Relaxed structures: Cmc21 HfGeTe4(010) on F-43m SiGe(110)

1 cell of HfGeTe4(010) on 2 of SiGe(110), with [100] along [1-10]; the film is strained by +0.2% and −1.8% in the plane and +0.9% along its normal. The learned potential PET-MAD placed the film on the substrate, for up to three pairs of terminations. DFT then relaxed up to 6 Å on each side of the interface, with the rest of the substrate held and the rest of the film rigid, and the same atoms of each slab alone.

The interface (30 Ge, 4 H, 6 Hf, 24 Si and 24 Te atoms), relaxed in r2SCAN+rVV10:
88
Lattice="3.9106 0 0 0 11.061 0 0 0 61.44" pbc="T T F"
H 0.014 0.519 6.747
H 1.962 3.64 6.718
H 0.014 6.05 6.747
H 1.962 9.171 6.718
Si 0.007 1.399 7.955
Ge 1.963 2.748 7.97
Si 0.007 6.929 7.955
Ge 1.963 8.278 7.97
Ge 0.007 0.002 9.89
Si 1.961 4.153 9.889
Ge 0.007 5.533 9.89
Si 1.961 9.684 9.889
Si 0.003 1.384 11.843
Ge 1.959 2.766 11.845
Si 0.003 6.914 11.843
Ge 1.959 8.297 11.845
Ge 0 0 13.798
Si 1.955 4.148 13.798
Ge 0 5.53 13.798
Si 1.955 9.678 13.798
Si 0 1.383 15.754
Ge 1.955 2.765 15.754
Si 0 6.913 15.754
Ge 1.955 8.296 15.754
Ge 0 0 17.709
Si 1.955 4.148 17.709
Ge 0 5.53 17.709
Si 1.955 9.678 17.709
Si 0 1.383 19.664
Ge 1.955 2.765 19.664
Si 0 6.913 19.664
Ge 1.955 8.296 19.664
Ge 0 0 21.62
Si 1.955 4.148 21.62
Ge 0 5.53 21.62
Si 1.955 9.678 21.62
Si 0 1.383 23.575
Ge 1.955 2.765 23.575
Si 0 6.913 23.575
Ge 1.955 8.296 23.575
Si 1.942 4.222 25.47
Ge 0.019 11 25.499
Ge 3.893 5.593 25.554
Si 1.968 9.609 25.617
Si 0.038 1.497 27.294
Ge 2.004 2.861 27.404
Ge 1.9 8.174 27.626
Si 3.875 6.754 27.672
Ge 3.702 0.081 29.161
Si 2.162 4.235 29.356
Si 1.803 9.786 29.488
Ge 0.171 5.621 29.864
Te 2.479 1.897 30.839
Te 2.335 9.658 32.103
Te 0.58 3.891 32.733
Hf 0.505 0.809 32.862
Te 0.513 7.101 34.301
Ge 2.513 4.205 34.498
Te 2.471 1.517 34.951
Ge 0.508 9.697 35.002
Hf 2.474 6.31 36.326
Te 2.471 9.336 36.839
Te 0.511 4.223 37.145
Te 0.517 6.619 38.485
Te 0.513 1.087 39.119
Te 0.515 9.751 40.458
Te 2.469 3.813 40.77
Hf 2.47 0.791 41.301
Ge 0.512 4.213 42.545
Te 2.47 7.167 42.457
Ge 2.471 9.741 43.231
Te 0.515 1.637 43.319
Hf 0.516 6.319 44.474
Te 0.516 9.336 45.008
Te 2.466 4.223 45.314
Te 2.473 6.619 46.654
Te 2.469 1.087 47.288
Te 2.47 9.751 48.627
Te 0.513 3.813 48.938
Hf 0.514 0.791 49.47
Te 0.52 7.178 50.598
Ge 2.468 4.225 50.702
Ge 0.508 9.759 51.389
Te 2.468 1.655 51.485
Hf 2.474 6.302 52.611
Te 2.465 9.354 53.167
Te 0.517 4.23 53.506
Te 0.522 6.673 54.756

The strained slab of Cmc21 HfGeTe4(010) alone (6 Ge, 6 Hf and 24 Te atoms), relaxed in r2SCAN+rVV10:
36
Lattice="3.9106 0 0 0 11.061 0 0 0 38.4" pbc="T T F"
Te 2.479 1.162 7.309
Te 2.478 9.79 8.561
Te 0.522 3.822 8.894
Hf 0.523 0.788 9.462
Te 0.522 7.179 10.598
Ge 2.477 4.235 10.67
Ge 0.523 9.762 11.376
Te 2.478 1.658 11.474
Hf 2.477 6.321 12.611
Te 2.478 9.352 13.146
Te 0.518 4.239 13.452
Te 0.524 6.635 14.793
Te 0.52 1.102 15.426
Te 0.522 9.767 16.766
Te 2.475 3.828 17.077
Hf 2.476 0.806 17.608
Te 2.477 7.183 18.764
Ge 0.519 4.229 18.852
Ge 2.477 9.757 19.539
Te 0.522 1.653 19.627
Hf 0.523 6.334 20.781
Te 0.523 9.352 21.315
Te 2.473 4.239 21.621
Te 2.479 6.635 22.961
Te 2.475 1.102 23.595
Te 2.477 9.767 24.934
Te 0.52 3.828 25.245
Hf 0.521 0.806 25.777
Te 0.527 7.193 26.905
Ge 2.475 4.24 27.009
Ge 0.515 9.775 27.696
Te 2.475 1.67 27.792
Hf 2.481 6.317 28.918
Te 2.471 9.37 29.474
Te 0.524 4.246 29.813
Te 0.529 6.689 31.064
